Relaxed structures: Fm-3m ZrO2(111) on P63/mmc K3Bi(0001)

3 cells of ZrO2(111) on 1 of K3Bi(0001), with [11-2] along [11-20]; the film is strained by −1.5% and −1.5% in the plane and +1.8% along its normal. The learned potential PET-MAD placed the film on the substrate, for up to three pairs of terminations. DFT then relaxed up to 6 Å on each side of the interface, with the rest of the substrate held and the rest of the film rigid, and the same atoms of each slab alone.

The interface (5 Bi, 15 K, 42 O and 21 Zr atoms), relaxed in r2SCAN+rVV10:
83
Lattice="6.1286 0 0 -3.0643 5.3075 0 0 0 61.44" pbc="T T F"
K 0.005 3.541 6.823
Bi 3.071 1.774 8.59
K 0.007 0.003 8.663
K -0.004 3.537 10.47
K 3.064 1.769 12.274
K 0 0 14.088
Bi 0 3.538 14.088
K 3.064 1.769 15.903
K 0 3.538 17.702
K 0 0 19.517
Bi 3.064 1.769 19.517
K 0 3.538 21.332
K 3.064 1.769 23.13
K 0 0 24.945
Bi 0 3.538 24.945
K 3.064 1.769 26.76
K 0.002 3.54 28.674
Bi 3.059 1.779 30.499
K -0.003 0.009 30.651
K 0.005 3.548 32.533
O -0.978 1.83 35.037
O 1.985 3.571 35.037
O -1.003 5.266 35.037
Zr 4.085 0.011 35.902
Zr 1.019 1.792 35.903
Zr -2.034 3.557 35.903
O 0.002 0.018 36.627
O 3.066 1.787 36.613
O 0.002 3.555 36.672
O 4.091 0.029 38.065
O 1.032 1.778 38.065
O 4.076 3.554 38.065
Zr 0.002 0.018 38.848
Zr 3.066 1.787 38.847
Zr 0.002 3.557 38.855
O 2.046 0.013 39.593
O -1.016 1.791 39.593
O 2.04 3.558 39.593
O 0.002 0.019 41.075
O 3.067 1.788 41.075
O 0.002 3.557 41.075
Zr 2.046 0.018 41.832
Zr -1.019 1.788 41.832
Zr 2.046 3.557 41.832
O 4.088 0.018 42.589
O 1.024 1.787 42.589
O -2.04 3.557 42.589
O 2.045 0.019 44.061
O -1.019 1.788 44.061
O 2.045 3.557 44.061
Zr 4.088 0.018 44.818
Zr 1.024 1.788 44.818
Zr -2.04 3.557 44.818
O 0.002 0.018 45.575
O 3.067 1.787 45.575
O 0.002 3.557 45.575
O 4.088 0.019 47.047
O 1.024 1.788 47.047
O -2.041 3.557 47.047
Zr 0.003 0.018 47.804
Zr 3.067 1.788 47.804
Zr 0.003 3.557 47.804
O 2.045 0.018 48.561
O -1.019 1.787 48.561
O 2.045 3.557 48.561
O 0.004 0.017 50.029
O 3.068 1.786 50.029
O 0.004 3.555 50.029
Zr 2.044 0.017 50.783
Zr -1.021 1.786 50.783
Zr 2.044 3.555 50.783
O 4.09 0.017 51.549
O 1.026 1.786 51.549
O -2.038 3.555 51.549
O 2.048 0.017 52.965
O -1.016 1.786 52.965
O 2.048 3.555 52.965
Zr 4.089 0.012 53.729
Zr 1.024 1.781 53.729
Zr -2.04 3.551 53.729
O 0.006 0.018 54.553
O 3.07 1.788 54.553
O 0.006 3.557 54.553

The strained slab of Fm-3m ZrO2(111) alone (42 O and 21 Zr atoms), relaxed in r2SCAN+rVV10:
63
Lattice="6.1286 0 0 -3.0643 5.3075 0 0 0 33.6" pbc="T T F"
O 2.046 0.018 7.063
O -1.018 1.787 7.063
O 2.046 3.556 7.063
Zr 4.088 0.017 7.88
Zr 1.024 1.786 7.88
Zr -2.041 3.555 7.88
O 0.003 0.018 8.64
O 3.067 1.787 8.64
O 0.003 3.556 8.64
O 4.088 0.019 10.056
O 1.024 1.788 10.056
O -2.041 3.557 10.056
Zr 0.002 0.019 10.821
Zr 3.066 1.788 10.821
Zr 0.002 3.557 10.821
O 2.045 0.019 11.579
O -1.019 1.788 11.579
O 2.045 3.557 11.579
O 0.002 0.02 13.056
O 3.066 1.789 13.056
O 0.002 3.558 13.056
Zr 2.045 0.02 13.813
Zr -1.019 1.789 13.813
Zr 2.045 3.558 13.813
O 4.088 0.02 14.57
O 1.024 1.789 14.57
O -2.041 3.558 14.57
O 2.045 0.02 16.041
O -1.019 1.789 16.041
O 2.045 3.558 16.041
Zr 4.088 0.02 16.799
Zr 1.024 1.789 16.799
Zr -2.04 3.558 16.799
O 0.002 0.02 17.556
O 3.067 1.789 17.556
O 0.002 3.558 17.556
O 4.088 0.02 19.027
O 1.024 1.789 19.027
O -2.041 3.558 19.027
Zr 0.003 0.02 19.785
Zr 3.067 1.789 19.785
Zr 0.003 3.558 19.785
O 2.045 0.02 20.542
O -1.019 1.789 20.542
O 2.045 3.558 20.542
O 0.004 0.018 22.01
O 3.068 1.788 22.01
O 0.004 3.557 22.01
Zr 2.043 0.018 22.764
Zr -1.021 1.787 22.764
Zr 2.043 3.556 22.764
O 4.09 0.018 23.53
O 1.026 1.787 23.53
O -2.038 3.556 23.53
O 2.048 0.018 24.945
O -1.016 1.788 24.945
O 2.048 3.557 24.945
Zr 4.089 0.014 25.709
Zr 1.024 1.783 25.709
Zr -2.04 3.552 25.709
O 0.006 0.02 26.534
O 3.07 1.789 26.534
O 0.006 3.558 26.534
